Relaxed structures from a DFT study of interstitial O at the coincidence interface of C54 TiSi2(001) with Ti-terminated TiN(111)

They can include metastable forms and reference structures, such as a clean host or a free molecule. Learned potentials proposed many of the starting structures, and made any amorphous part.

A periodic cell (N57OSi84Ti118), relaxed in r2SCAN with the first 59 atoms held:
260
Lattice="11.873 4.1324 0 2.3153 12.3972 0 -0.4881 -0.3071 22.7451" pbc="T T T"
N 1.489 0.721 18.71
N 5.993 2.881 18.668
N 3.136 3.07 18.7
N 7.623 5.269 18.695
N 4.684 5.479 18.718
N 9.222 7.666 18.739
N 3.45 8.088 18.72
N 10.833 10.036 18.676
N 7.937 10.29 18.726
N 2.166 10.709 18.737
N 12.441 12.46 18.709
N 9.554 12.662 18.678
N 6.671 12.865 18.701
N 11.152 15.067 18.676
N 10.489 5.062 18.759
N 1.853 5.725 18.753
N 12.097 7.457 18.769
N 6.315 7.886 18.763
N 5.061 10.464 18.775
Ti 6.109 4.567 19.762
Ti 10.93 11.698 19.77
Ti 0.026 -0.016 19.913
Ti 4.564 2.109 19.883
Ti 1.655 2.391 19.912
Ti 8.968 4.285 19.94
Ti 7.717 6.919 19.888
Ti 4.81 7.104 19.927
Ti 12.232 9.164 19.925
Ti 9.324 9.356 19.869
Ti 3.497 9.743 19.923
Ti 8.077 11.992 19.931
Ti 5.141 12.143 19.874
Ti 12.467 14.15 19.894
Ti 9.672 14.332 19.906
Ti 3.227 4.673 19.955
Ti 10.572 6.721 20.025
Ti 1.941 7.447 19.95
Ti 6.492 9.552 20.028
Si 1.203 1.204 22.134
Si 3.486 2.709 22.093
Si 8.522 5.519 22.101
Si 6.182 6.657 22.086
Si 1.659 9.376 22.079
Si 10.833 9.557 22.088
Si 8.543 10.79 22.101
Si 3.856 11.013 22.117
Si 8.488 13.602 22.071
Si 10.798 15.091 22.109
Si 3.765 5.577 22.229
Si 1.316 6.602 22.236
Ti 6.071 3.892 22.257
Ti 1.279 3.96 22.319
Ti 10.782 3.991 22.339
Ti 3.899 8.213 22.34
Ti 8.494 8.15 22.325
Ti 6.212 12.269 22.303
Ti 10.915 12.4 22.256
Si 10.831 6.714 22.496
Si 6.184 9.599 22.482
Ti 5.416 2.261 1.52
Ti 12.552 14.652 1.525
Si 3.074 3.673 1.627
Si 7.855 3.661 1.584
Si 5.364 5.007 1.603
Ti 7.798 6.387 1.612
Si 3.029 9.107 1.635
Ti 10.178 10.52 1.591
Si 3.06 11.894 1.623
Si 7.84 11.87 1.644
Si 12.605 11.914 1.595
Si 5.345 13.271 1.59
Si 10.108 13.263 1.569
Ti 0.705 2.225 1.713
Si 10.125 5.029 1.68
Ti 3.045 6.387 1.683
Si 5.477 7.771 1.706
Si 10.167 7.775 1.715
Si 7.801 9.12 1.711
Si 12.494 9.127 1.672
Ti 5.388 10.541 1.701
Ti 3.053 2.256 3.746
Si 5.467 3.637 3.732
Si 10.2 11.935 3.718
Si 7.707 13.279 3.714
Si 12.478 13.285 3.729
Ti 10.128 14.656 3.73
Si 0.647 0.83 3.813
Si 10.231 3.634 3.752
Si 0.709 3.652 3.777
Si 3.019 4.992 3.79
Si 7.751 4.976 3.764
Ti 5.418 6.363 3.797
Ti 10.17 6.377 3.818
Si 3.074 7.779 3.795
Si 7.815 7.756 3.803
Si 5.38 9.125 3.807
Si 10.141 9.158 3.764
Ti 3.023 10.519 3.78
Ti 7.781 10.532 3.793
Ti 12.544 10.545 3.765
Si 5.425 11.945 3.795
Ti 8.962 12.607 5.824
Si 4.303 1.605 5.871
Si 1.826 2.913 5.877
Si 6.59 2.94 5.891
Ti 4.238 4.317 5.916
Ti 9.003 4.33 5.903
Si 1.88 5.723 5.89
Si 6.659 5.687 5.926
Si 11.415 5.706 5.938
Si 4.185 7.076 5.925
Si 8.934 7.051 5.932
Ti 6.594 8.438 5.926
Ti 1.836 8.484 5.891
Ti 11.349 8.463 5.859
Si 8.994 9.798 5.865
Si 4.238 9.851 5.92
Si 6.549 11.204 5.9
Si 11.312 11.248 5.857
Ti 4.202 12.584 5.945
Si 11.37 14.011 5.875
Si 13.663 15.342 5.94
Si 11.333 9.878 7.925
Si 9.029 11.181 7.876
Ti 1.878 4.295 7.99
Si 1.817 7.087 8.015
Si 11.283 7.127 7.976
Si 1.888 9.867 8.034
Si 6.656 9.876 8.012
Ti 6.562 12.618 7.996
Si 9.023 13.945 7.963
Si 11.261 15.338 8.032
Si 1.889 1.627 8.055
Si 4.202 2.912 8.077
Ti 6.597 4.311 8.123
Ti 11.392 4.348 8.128
Si 4.26 5.732 8.063
Si 9.035 5.712 8.066
Si 6.541 7.016 8.067
Ti 4.258 8.468 8.081
Ti 8.958 8.46 8.074
Si 4.139 11.168 8.09
Ti 11.369 12.617 8.059
Si 7.994 11.844 9.846
Si 12.407 9.151 9.902
Ti 5.631 2.302 10.081
Ti 0.493 2.422 10.097
Ti 2.842 6.198 10.099
Ti 7.817 6.267 10.148
Ti 10.183 10.543 10.087
Ti 5.49 10.552 10.14
Ti 12.553 14.801 10.112
Si 3.875 12.554 10.219
Si 2.928 3.466 10.333
Si 7.852 3.644 10.31
Si 5.095 5.004 10.328
Si 10.178 5.093 10.324
Si 5.852 7.905 10.255
Si 12.504 11.934 10.344
Si 10.219 13.156 10.336
Si 10.093 7.94 10.354
Si 7.899 9.242 10.384
Si 3.601 8.549 10.515
Si 6.167 13.113 10.563
O 2.07 10.634 11.426
Ti -0.051 0.006 12.414
Ti 12.173 9.095 12.383
Ti 8.062 11.952 12.381
Ti 1.648 2.353 12.528
Ti 8.988 4.346 12.517
Ti 6.198 4.514 12.543
Ti 3.293 4.771 12.523
Ti 10.586 6.672 12.492
Ti 4.84 7.099 12.491
Ti 1.999 7.366 12.54
Ti 9.715 14.385 12.487
Ti 4.485 2.155 12.56
Ti 7.719 6.985 12.641
Ti 9.338 9.322 12.585
Ti 6.428 9.508 12.562
Ti 3.54 9.837 12.608
Ti 10.947 11.735 12.565
Ti 5.163 12.135 12.611
Ti 12.567 14.073 12.683
N 2.993 1.42 13.742
N 0.117 1.649 13.709
N 4.631 3.828 13.713
N 1.734 4.045 13.652
N 9.107 6.006 13.744
N 6.226 6.207 13.715
N 3.35 6.427 13.735
N 10.73 8.37 13.704
N 4.951 8.791 13.728
N 12.344 10.762 13.679
N 9.437 11.003 13.7
N 6.578 11.2 13.71
N 11.034 13.384 13.748
N 8.19 13.597 13.69
N 12.688 15.787 13.735
N 7.521 3.598 13.753
N 7.832 8.625 13.77
N 2.098 9.024 13.75
N 3.652 11.469 13.757
Ti 5.991 2.881 14.921
Ti 3.11 3.092 14.946
Ti 10.486 5.058 14.947
Ti 4.737 5.487 14.938
Ti 1.833 5.689 14.909
Ti 12.105 7.453 14.908
Ti 10.852 10.051 14.916
Ti 7.944 10.276 14.944
Ti 9.562 12.659 14.915
Ti 6.681 12.868 14.935
Ti 1.484 0.703 14.95
Ti 7.609 5.274 14.954
Ti 9.229 7.674 14.97
Ti 6.332 7.875 14.978
Ti 3.45 8.095 14.967
Ti 5.071 10.473 14.966
Ti 2.195 10.711 14.982
Ti 12.454 12.44 14.963
Ti 11.168 15.05 14.965
N -0.01 -0.008 16.239
N 4.487 2.147 16.202
N 1.605 2.381 16.218
N 8.998 4.338 16.221
N 6.103 4.545 16.209
N 3.216 4.763 16.209
N 10.613 6.721 16.225
N 7.729 6.941 16.238
N 4.833 7.154 16.233
N 1.959 7.363 16.222
N 12.219 9.11 16.209
N 9.335 9.326 16.222
N 6.449 9.542 16.242
N 3.572 9.761 16.244
N 10.939 11.712 16.205
N 8.055 11.937 16.215
N 5.185 12.155 16.224
N 12.564 14.118 16.232
N 9.674 14.324 16.206
Ti 2.983 1.427 17.49
Ti 0.114 1.661 17.522
Ti 7.494 3.608 17.463
Ti 4.593 3.824 17.473
Ti 1.722 4.045 17.512
Ti 9.106 5.997 17.515
Ti 6.21 6.217 17.489
Ti 3.339 6.42 17.506
Ti 10.728 8.384 17.505
Ti 7.818 8.601 17.526
Ti 4.952 8.829 17.539
Ti 2.058 9.041 17.506
Ti 12.335 10.776 17.474
Ti 9.439 10.982 17.465
Ti 6.561 11.205 17.515
Ti 3.682 11.437 17.501
Ti 11.062 13.392 17.473
Ti 8.187 13.604 17.472
Ti 12.685 15.791 17.516

A periodic cell (N57OSi84Ti118), relaxed in r2SCAN with the first 59 atoms held:
260
Lattice="11.873 4.1324 0 2.3153 12.3972 0 -0.4881 -0.3071 22.7451" pbc="T T T"
N 1.489 0.721 18.71
N 5.993 2.881 18.668
N 3.136 3.07 18.7
N 7.623 5.269 18.695
N 4.684 5.479 18.718
N 9.222 7.666 18.739
N 3.45 8.088 18.72
N 10.833 10.036 18.676
N 7.937 10.29 18.726
N 2.166 10.709 18.737
N 12.441 12.46 18.709
N 9.554 12.662 18.678
N 6.671 12.865 18.701
N 11.152 15.067 18.676
N 10.489 5.062 18.759
N 1.853 5.725 18.753
N 12.097 7.457 18.769
N 6.315 7.886 18.763
N 5.061 10.464 18.775
Ti 6.109 4.567 19.762
Ti 10.93 11.698 19.77
Ti 0.026 -0.016 19.913
Ti 4.564 2.109 19.883
Ti 1.655 2.391 19.912
Ti 8.968 4.285 19.94
Ti 7.717 6.919 19.888
Ti 4.81 7.104 19.927
Ti 12.232 9.164 19.925
Ti 9.324 9.356 19.869
Ti 3.497 9.743 19.923
Ti 8.077 11.992 19.931
Ti 5.141 12.143 19.874
Ti 12.467 14.15 19.894
Ti 9.672 14.332 19.906
Ti 3.227 4.673 19.955
Ti 10.572 6.721 20.025
Ti 1.941 7.447 19.95
Ti 6.492 9.552 20.028
Si 1.203 1.204 22.134
Si 3.486 2.709 22.093
Si 8.522 5.519 22.101
Si 6.182 6.657 22.086
Si 1.659 9.376 22.079
Si 10.833 9.557 22.088
Si 8.543 10.79 22.101
Si 3.856 11.013 22.117
Si 8.488 13.602 22.071
Si 10.798 15.091 22.109
Si 3.765 5.577 22.229
Si 1.316 6.602 22.236
Ti 6.071 3.892 22.257
Ti 1.279 3.96 22.319
Ti 10.782 3.991 22.339
Ti 3.899 8.213 22.34
Ti 8.494 8.15 22.325
Ti 6.212 12.269 22.303
Ti 10.915 12.4 22.256
Si 10.831 6.714 22.496
Si 6.184 9.599 22.482
Ti 5.427 2.267 1.519
Ti 12.563 14.664 1.529
Si 3.086 3.679 1.625
Si 7.867 3.669 1.587
Si 5.373 5.011 1.601
Ti 7.81 6.392 1.617
Si 3.041 9.118 1.635
Ti 10.189 10.528 1.597
Si 3.072 11.907 1.622
Si 7.85 11.879 1.644
Si 12.614 11.925 1.592
Si 5.355 13.28 1.596
Si 10.119 13.274 1.573
Ti 0.715 2.238 1.717
Si 10.136 5.04 1.689
Ti 3.055 6.395 1.677
Si 5.487 7.779 1.699
Si 10.178 7.784 1.722
Si 7.813 9.126 1.712
Si 12.507 9.131 1.679
Ti 5.399 10.552 1.699
Si 5.5 3.644 3.729
Si 10.222 11.951 3.723
Si 7.741 13.29 3.719
Si 12.498 13.298 3.729
Ti 10.155 14.669 3.741
Si 0.665 0.844 3.82
Ti 3.073 2.27 3.756
Si 10.253 3.649 3.767
Si 0.733 3.664 3.796
Si 3.042 5.006 3.781
Si 7.783 4.985 3.781
Ti 5.451 6.37 3.788
Ti 10.2 6.388 3.833
Si 3.095 7.789 3.78
Si 7.853 7.766 3.807
Si 5.412 9.138 3.798
Si 10.166 9.165 3.783
Ti 3.044 10.534 3.78
Ti 7.814 10.538 3.792
Ti 12.566 10.556 3.758
Si 5.454 11.955 3.791
Si 11.343 11.263 5.846
Ti 8.994 12.62 5.846
Si 4.337 1.62 5.856
Si 1.857 2.925 5.915
Si 6.621 2.966 5.907
Ti 4.271 4.337 5.894
Ti 9.033 4.345 5.935
Si 1.908 5.735 5.881
Si 6.694 5.715 5.94
Si 4.223 7.088 5.885
Ti 6.625 8.45 5.913
Ti 1.868 8.513 5.876
Ti 11.378 8.47 5.892
Si 9.028 9.837 5.899
Si 4.274 9.87 5.899
Si 6.584 11.204 5.887
Ti 4.243 12.607 5.933
Si 11.408 14.033 5.891
Si 13.692 15.375 5.945
Si 11.458 5.72 5.959
Si 8.963 7.063 5.954
Si 1.813 7.111 7.947
Si 11.378 9.939 7.931
Si 4.261 2.951 8.042
Ti 1.922 4.329 8.015
Si 4.297 5.754 8.012
Si 11.332 7.118 8.039
Ti 4.257 8.475 8
Si 6.678 9.868 8.003
Si 9.004 11.217 7.954
Ti 6.605 12.623 7.959
Ti 11.364 12.627 8.043
Si 9.055 13.977 7.984
Si 1.968 1.583 8.107
Si 9.056 5.736 8.109
Si 6.569 7.086 8.089
Ti 9 8.479 8.091
Si 1.931 9.874 8.069
Si 4.225 11.189 8.058
Si 11.311 15.343 8.092
Ti 6.623 4.343 8.15
Ti 11.441 4.354 8.166
Si 12.302 8.961 9.902
Si 7.849 11.928 9.921
Ti 2.933 6.366 10.017
Ti 0.608 2.288 10.143
Ti 5.588 2.266 10.085
Ti 10.223 10.521 10.111
Ti 5.528 10.577 10.114
Ti 7.756 6.282 10.177
Si 5.496 7.946 10.204
Si 3.033 8.981 10.185
Ti 12.653 14.866 10.169
Si 3.074 3.35 10.286
Si 7.872 3.588 10.323
Si 5.155 5.179 10.341
Si 7.843 9.177 10.349
Si 3.344 11.866 10.346
Si 10.079 13.13 10.34
Si 5.648 13.268 10.303
Si 10.174 5.12 10.368
Si 10.032 7.855 10.371
Si 12.41 12.239 10.375
O 1.852 5.708 11.471
Ti 12.137 9.087 12.434
Ti 8.087 11.93 12.402
Ti 4.45 2.14 12.526
Ti 8.995 4.328 12.528
Ti 6.192 4.509 12.545
Ti 3.287 4.756 12.472
Ti 10.577 6.67 12.526
Ti 4.867 7.085 12.495
Ti 1.943 7.428 12.49
Ti 6.428 9.492 12.515
Ti 3.558 9.85 12.483
Ti 5.139 12.13 12.532
Ti 9.688 14.377 12.502
Ti -0.087 0.025 12.552
Ti 1.643 2.372 12.588
Ti 9.329 9.303 12.582
Ti 10.943 11.735 12.562
Ti 7.732 6.959 12.671
Ti 12.547 14.088 12.656
N 2.989 1.403 13.731
N 0.113 1.658 13.747
N 4.627 3.809 13.701
N 1.722 4.049 13.687
N 6.221 6.194 13.732
N 3.34 6.435 13.697
N 10.71 8.362 13.738
N 4.931 8.801 13.685
N 2.098 9.057 13.721
N 12.332 10.767 13.701
N 9.434 10.994 13.706
N 6.564 11.198 13.672
N 3.652 11.454 13.736
N 11.037 13.392 13.74
N 8.174 13.594 13.679
N 7.512 3.596 13.758
N 9.103 5.993 13.767
N 7.822 8.62 13.765
N 12.669 15.777 13.765
Ti 5.978 2.87 14.917
Ti 3.116 3.087 14.944
Ti 4.728 5.473 14.929
Ti 1.84 5.694 14.908
Ti 3.441 8.105 14.929
Ti 10.83 10.052 14.933
Ti 7.931 10.273 14.935
Ti 5.061 10.475 14.925
Ti 9.556 12.661 14.917
Ti 6.674 12.865 14.911
Ti 1.488 0.698 14.954
Ti 10.479 5.055 14.969
Ti 7.598 5.267 14.966
Ti 12.088 7.445 14.952
Ti 9.218 7.677 14.983
Ti 6.321 7.879 14.969
Ti 2.195 10.701 14.962
Ti 12.454 12.449 14.954
Ti 11.171 15.054 14.967
N -0.009 -0.013 16.243
N 4.484 2.139 16.201
N 1.606 2.377 16.224
N 8.99 4.335 16.232
N 6.095 4.542 16.209
N 3.214 4.763 16.206
N 10.606 6.719 16.242
N 7.714 6.939 16.242
N 4.824 7.154 16.218
N 1.958 7.37 16.212
N 12.217 9.114 16.213
N 9.325 9.328 16.227
N 6.44 9.543 16.231
N 3.574 9.761 16.23
N 10.939 11.717 16.203
N 8.052 11.936 16.205
N 5.185 12.146 16.216
N 12.565 14.118 16.23
N 9.673 14.321 16.207
Ti 2.984 1.427 17.488
Ti 0.115 1.66 17.531
Ti 7.488 3.605 17.467
Ti 4.591 3.825 17.469
Ti 1.724 4.046 17.513
Ti 9.104 5.997 17.523
Ti 6.202 6.218 17.487
Ti 3.339 6.424 17.5
Ti 10.726 8.385 17.511
Ti 7.816 8.601 17.527
Ti 4.949 8.828 17.529
Ti 2.059 9.041 17.5
Ti 12.336 10.778 17.474
Ti 9.438 10.982 17.463
Ti 6.559 11.203 17.511
Ti 3.683 11.433 17.498
Ti 11.06 13.39 17.474
Ti 8.183 13.602 17.471
Ti 12.685 15.787 17.519

A periodic cell (N57OSi84Ti118), relaxed in r2SCAN with the first 59 atoms held:
260
Lattice="11.873 4.1324 0 2.3153 12.3972 0 -0.4881 -0.3071 22.7451" pbc="T T T"
N 1.489 0.721 18.71
N 5.993 2.881 18.668
N 3.136 3.07 18.7
N 7.623 5.269 18.695
N 4.684 5.479 18.718
N 9.222 7.666 18.739
N 3.45 8.088 18.72
N 10.833 10.036 18.676
N 7.937 10.29 18.726
N 2.166 10.709 18.737
N 12.441 12.46 18.709
N 9.554 12.662 18.678
N 6.671 12.865 18.701
N 11.152 15.067 18.676
N 10.489 5.062 18.759
N 1.853 5.725 18.753
N 12.097 7.457 18.769
N 6.315 7.886 18.763
N 5.061 10.464 18.775
Ti 6.109 4.567 19.762
Ti 10.93 11.698 19.77
Ti 0.026 -0.016 19.913
Ti 4.564 2.109 19.883
Ti 1.655 2.391 19.912
Ti 8.968 4.285 19.94
Ti 7.717 6.919 19.888
Ti 4.81 7.104 19.927
Ti 12.232 9.164 19.925
Ti 9.324 9.356 19.869
Ti 3.497 9.743 19.923
Ti 8.077 11.992 19.931
Ti 5.141 12.143 19.874
Ti 12.467 14.15 19.894
Ti 9.672 14.332 19.906
Ti 3.227 4.673 19.955
Ti 10.572 6.721 20.025
Ti 1.941 7.447 19.95
Ti 6.492 9.552 20.028
Si 1.203 1.204 22.134
Si 3.486 2.709 22.093
Si 8.522 5.519 22.101
Si 6.182 6.657 22.086
Si 1.659 9.376 22.079
Si 10.833 9.557 22.088
Si 8.543 10.79 22.101
Si 3.856 11.013 22.117
Si 8.488 13.602 22.071
Si 10.798 15.091 22.109
Si 3.765 5.577 22.229
Si 1.316 6.602 22.236
Ti 6.071 3.892 22.257
Ti 1.279 3.96 22.319
Ti 10.782 3.991 22.339
Ti 3.899 8.213 22.34
Ti 8.494 8.15 22.325
Ti 6.212 12.269 22.303
Ti 10.915 12.4 22.256
Si 10.831 6.714 22.496
Si 6.184 9.599 22.482
Ti 5.404 2.235 1.524
Ti 12.539 14.63 1.531
Si 3.06 3.645 1.629
Si 7.84 3.632 1.592
Si 5.347 4.979 1.601
Ti 7.784 6.358 1.614
Si 3.015 9.082 1.633
Ti 10.162 10.497 1.599
Si 7.827 11.849 1.649
Si 3.048 11.873 1.621
Si 12.589 11.894 1.598
Si 5.332 13.248 1.591
Si 10.096 13.239 1.577
Ti 0.69 2.203 1.714
Si 10.111 5.004 1.683
Ti 3.029 6.363 1.678
Si 5.461 7.743 1.703
Si 10.153 7.75 1.719
Si 7.788 9.092 1.709
Si 12.483 9.102 1.674
Ti 5.375 10.517 1.697
Si 5.453 3.604 3.738
Si 10.175 11.908 3.737
Si 7.692 13.249 3.73
Si 12.45 13.253 3.736
Ti 10.108 14.626 3.75
Si 0.619 0.803 3.809
Ti 3.033 2.227 3.754
Si 0.68 3.624 3.786
Si 10.206 3.607 3.767
Si 7.736 4.943 3.777
Si 2.995 4.967 3.781
Ti 5.402 6.33 3.791
Ti 10.152 6.347 3.824
Si 3.045 7.749 3.788
Si 7.804 7.722 3.801
Si 5.363 9.096 3.794
Si 10.116 9.124 3.778
Ti 2.996 10.492 3.775
Ti 7.762 10.501 3.791
Ti 12.513 10.519 3.764
Si 5.411 11.913 3.79
Si 4.272 1.568 5.89
Si 1.801 2.877 5.875
Si 6.55 2.896 5.918
Ti 4.208 4.28 5.901
Ti 8.971 4.271 5.931
Si 6.627 5.638 5.94
Si 1.843 5.686 5.877
Si 11.386 5.652 5.947
Si 4.164 7.024 5.894
Si 8.902 6.987 5.938
Ti 1.806 8.444 5.89
Ti 6.566 8.383 5.907
Ti 11.311 8.406 5.883
Si 4.213 9.807 5.89
Si 8.961 9.768 5.88
Si 6.518 11.151 5.897
Si 11.275 11.184 5.878
Ti 4.177 12.547 5.922
Ti 8.922 12.552 5.863
Si 11.343 13.956 5.907
Si 13.621 15.295 5.939
Si 1.853 1.554 8.048
Ti 1.833 4.274 7.968
Si 4.201 5.693 8.046
Si 1.751 7.034 7.983
Si 11.255 7.049 8.02
Ti 4.18 8.414 7.999
Si 6.613 9.787 7.988
Si 11.298 9.816 7.966
Si 4.123 11.134 8.02
Si 8.912 11.106 7.951
Ti 6.511 12.575 7.998
Si 8.971 13.905 8.005
Si 4.159 2.918 8.079
Ti 11.363 4.275 8.149
Si 9.005 5.664 8.099
Si 6.509 6.995 8.064
Ti 8.938 8.394 8.055
Si 1.864 9.791 8.09
Ti 11.291 12.543 8.074
Si 11.247 15.268 8.094
Ti 6.553 4.267 8.153
Si 12.434 9.051 9.932
Ti 5.407 10.474 10.045
Si 7.87 11.968 9.956
Ti 0.542 2.238 10.111
Ti 5.502 2.187 10.109
Ti 2.852 6.284 10.092
Ti 10.088 10.477 10.111
Ti 7.67 6.143 10.165
Si 5.437 7.854 10.156
Si 2.986 8.901 10.227
Ti 12.534 14.711 10.176
Si 3.041 1.115 10.257
Si 7.823 3.486 10.332
Si 2.844 3.581 10.312
Si 10.148 7.832 10.316
Si 3.244 11.794 10.326
Si 12.448 11.911 10.337
Si 10.158 5.011 10.354
Si 5.083 5.105 10.363
Si 7.867 8.792 10.359
Si 10.153 13.126 10.358
O 6.665 11.228 11.317
Ti 12.19 9.124 12.397
Ti 8.984 4.325 12.522
Ti 6.194 4.517 12.541
Ti 3.294 4.795 12.518
Ti 10.595 6.664 12.507
Ti 4.853 7.104 12.485
Ti 1.984 7.438 12.505
Ti 6.473 9.544 12.493
Ti 3.57 9.861 12.488
Ti 8.135 11.974 12.474
Ti 5.2 12.142 12.475
Ti 9.704 14.375 12.516
Ti -0.075 0.02 12.564
Ti 4.46 2.165 12.559
Ti 1.659 2.382 12.552
Ti 7.74 6.981 12.636
Ti 9.347 9.314 12.573
Ti 10.955 11.751 12.556
Ti 12.561 14.103 12.681
N 2.988 1.409 13.727
N 0.129 1.668 13.728
N 4.63 3.831 13.709
N 1.734 4.064 13.663
N 9.11 6.004 13.745
N 6.23 6.216 13.717
N 3.347 6.45 13.709
N 10.736 8.376 13.699
N 4.955 8.823 13.672
N 2.115 9.058 13.722
N 12.356 10.78 13.678
N 9.456 11.002 13.72
N 3.677 11.468 13.725
N 8.183 13.614 13.71
N 7.513 3.603 13.764
N 7.833 8.63 13.761
N 6.584 11.216 13.768
N 11.052 13.399 13.755
N 12.674 15.788 13.763
Ti 1.497 0.71 14.945
Ti 5.984 2.885 14.929
Ti 3.111 3.104 14.94
Ti 4.736 5.495 14.935
Ti 1.848 5.707 14.905
Ti 12.107 7.458 14.922
Ti 3.458 8.112 14.929
Ti 10.856 10.057 14.912
Ti 5.055 10.485 14.94
Ti 9.568 12.669 14.939
Ti 6.675 12.889 14.941
Ti 10.484 5.062 14.962
Ti 7.608 5.28 14.954
Ti 9.233 7.679 14.967
Ti 6.331 7.895 14.956
Ti 7.958 10.27 14.955
Ti 2.201 10.71 14.967
Ti 12.464 12.447 14.953
Ti 11.183 15.064 14.974
N -0.005 -0.008 16.236
N 4.486 2.153 16.209
N 1.607 2.381 16.221
N 8.995 4.344 16.231
N 6.1 4.555 16.209
N 3.218 4.772 16.206
N 10.614 6.726 16.23
N 7.725 6.949 16.229
N 4.835 7.163 16.22
N 1.966 7.375 16.212
N 12.227 9.117 16.207
N 9.34 9.328 16.224
N 6.447 9.546 16.23
N 3.579 9.765 16.232
N 10.95 11.717 16.206
N 8.06 11.942 16.215
N 5.185 12.154 16.218
N 12.573 14.121 16.23
N 9.676 14.331 16.212
Ti 2.984 1.429 17.49
Ti 0.115 1.662 17.526
Ti 7.491 3.61 17.467
Ti 4.592 3.827 17.47
Ti 1.726 4.047 17.511
Ti 9.106 6 17.519
Ti 6.208 6.222 17.486
Ti 3.34 6.426 17.502
Ti 10.727 8.388 17.505
Ti 7.819 8.601 17.526
Ti 4.954 8.83 17.532
Ti 2.064 9.044 17.499
Ti 12.339 10.779 17.474
Ti 9.443 10.983 17.468
Ti 6.563 11.205 17.511
Ti 3.686 11.437 17.498
Ti 11.065 13.395 17.477
Ti 8.187 13.605 17.479
Ti 12.687 15.792 17.522
